Relaxed structures from a DFT study of the reaction O-H* + O-MoF5* → (O)2MoF4* + HF (later ligand exchange; following O-H* + MoF6 → O-MoF5* + HF; the grafted Mo is bonded to one O of the surface) on hydroxylated α-Al2O3(0001), with 15.3 bridging OH per nm²

They can include metastable forms and reference structures, such as a clean host or a free molecule. Learned potentials proposed many of the starting structures, and made any amorphous part.

A slab (Al49F4H19MoO84), relaxed in r2SCAN+rVV10 with the first 35 atoms held:
157
Lattice="12.5758 0 0 -6.2879 10.891 0 0 0 22.5" pbc="T T F"
Al 0.001 0 6
Al 8.085 1.556 6
Al 3.594 3.112 6
Al -0.897 4.668 6
Al 7.187 6.224 6
Al 2.696 7.78 6
Al -1.796 9.335 6
O 11.002 0.59 6.137
O 1.299 1.069 6.137
O 3.871 1.453 6.137
O 6.511 2.146 6.137
O 9.383 2.625 6.137
O -0.621 3.009 6.137
O 2.019 3.702 6.137
O 4.892 4.181 6.137
O 7.464 4.565 6.137
O -2.472 5.258 6.137
O 0.401 5.737 6.137
O 2.972 6.121 6.137
O 5.612 6.814 6.137
O -4.091 7.293 6.137
O -1.519 7.677 6.137
O 1.121 8.369 6.137
O 3.994 8.848 6.137
O 6.565 9.233 6.137
O -3.37 9.925 6.137
O -0.498 10.404 6.137
O 2.074 10.788 6.137
Al 5.39 1.038 7.002
Al 0.899 2.594 7.002
Al 8.984 4.149 7.002
Al 4.492 5.705 7.002
Al 0.001 7.261 7.002
Al -4.49 8.817 7.002
Al 3.594 10.373 7.002
Al 2.694 0.516 7.28
Al 10.779 2.073 7.283
Al 6.293 3.632 7.28
Al 1.796 5.191 7.279
Al -2.695 6.743 7.28
Al 5.389 8.3 7.283
Al 0.901 9.854 7.283
O 4.273 0.07 8.289
O 6.786 0.561 8.276
O 9.599 0.933 8.277
O -0.212 1.623 8.287
O 2.296 2.119 8.28
O 5.101 2.487 8.282
O 7.868 3.177 8.279
O 10.384 3.668 8.277
O 0.616 4.044 8.283
O 3.372 4.734 8.273
O 5.89 5.226 8.277
O 8.699 5.598 8.275
O -1.111 6.289 8.279
O 1.402 6.78 8.282
O 4.206 7.153 8.281
O 6.972 7.847 8.28
O -3.089 8.338 8.271
O -0.281 8.711 8.277
O 2.479 9.4 8.279
O 4.995 9.893 8.277
O -4.775 10.273 8.282
Al 3.59 3.122 9.113
Al -0.901 4.669 9.142
Al 8.088 1.552 9.155
Al 7.19 6.222 9.154
Al 2.697 7.784 9.165
Al -1.79 9.326 9.151
Al 6.284 10.886 9.162
Al 5.395 1.034 9.614
Al 0.888 2.596 9.614
Al 8.976 4.148 9.611
Al 4.501 5.723 9.612
Al 0.007 7.264 9.616
Al -4.499 8.807 9.607
Al 3.592 10.369 9.619
O 8.356 0.123 10.457
O 11.191 0.478 10.464
O 1.124 0.985 10.483
O 3.835 1.681 10.476
O 6.687 2.041 10.462
O 9.193 2.52 10.462
O -0.619 3.232 10.48
O 2.19 3.603 10.489
O 4.701 4.081 10.45
O 7.462 4.791 10.463
O -2.287 5.147 10.455
O 0.215 5.624 10.472
O 2.98 6.316 10.472
O 5.812 6.71 10.458
O 8.315 7.182 10.454
O -1.512 7.901 10.463
O 1.317 8.246 10.469
O 3.813 8.738 10.46
O 6.58 9.469 10.475
O -3.184 9.796 10.452
O -0.681 10.296 10.463
Al 2.694 0.462 11.334
Al 10.759 2.062 11.397
Al 6.306 3.645 11.408
Al 1.793 5.212 11.384
Al -2.685 6.749 11.392
Al 5.401 8.297 11.424
Al 0.917 9.844 11.397
Al 3.63 3.143 11.636
Al 8.047 1.577 11.73
Al -0.944 4.671 11.695
Al 7.188 6.253 11.726
Al -1.801 9.371 11.731
Al 12.55 0.016 11.751
Al 2.72 7.792 11.752
O 5.12 2.662 12.537
O 4.039 0.032 12.574
O 6.92 0.442 12.595
O 9.582 1.099 12.562
O -0.488 1.518 12.629
O 7.655 3.106 12.62
O -2.051 3.559 12.605
O 6.005 5.153 12.565
O 8.726 5.77 12.557
O -1.303 6.203 12.611
O 1.591 6.652 12.603
H -0.573 6.846 12.624
O 4.249 7.378 12.605
O 6.806 7.776 12.608
O -2.941 8.242 12.592
O -0.273 8.878 12.571
O 2.276 9.319 12.613
O 5.132 9.775 12.59
O -4.745 10.552 12.588
H 4.775 0.661 12.651
H 8.408 3.717 12.667
O 0.599 4.283 12.697
O 3.086 4.518 12.719
H 4.479 6.446 12.732
H 7.565 8.377 12.651
H 3.027 9.932 12.668
H 0.212 2.154 12.794
O 2.439 2.188 12.81
H 0.456 4.903 13.429
H 7.255 0.195 13.46
H 9.779 1.3 13.476
H 5.245 2.883 13.463
H -1.698 3.309 13.464
H 6.149 4.949 13.491
H 8.886 5.965 13.48
H 1.897 6.429 13.491
H -2.632 7.999 13.468
H -0.077 9.078 13.487
H 5.346 9.44 13.463
H -4.528 10.824 13.482
Mo 2.392 3.411 14.132
F 0.723 2.882 14.805
F 4.05 3.961 14.865
F 1.78 5.081 14.872
F 2.907 2.008 15.27
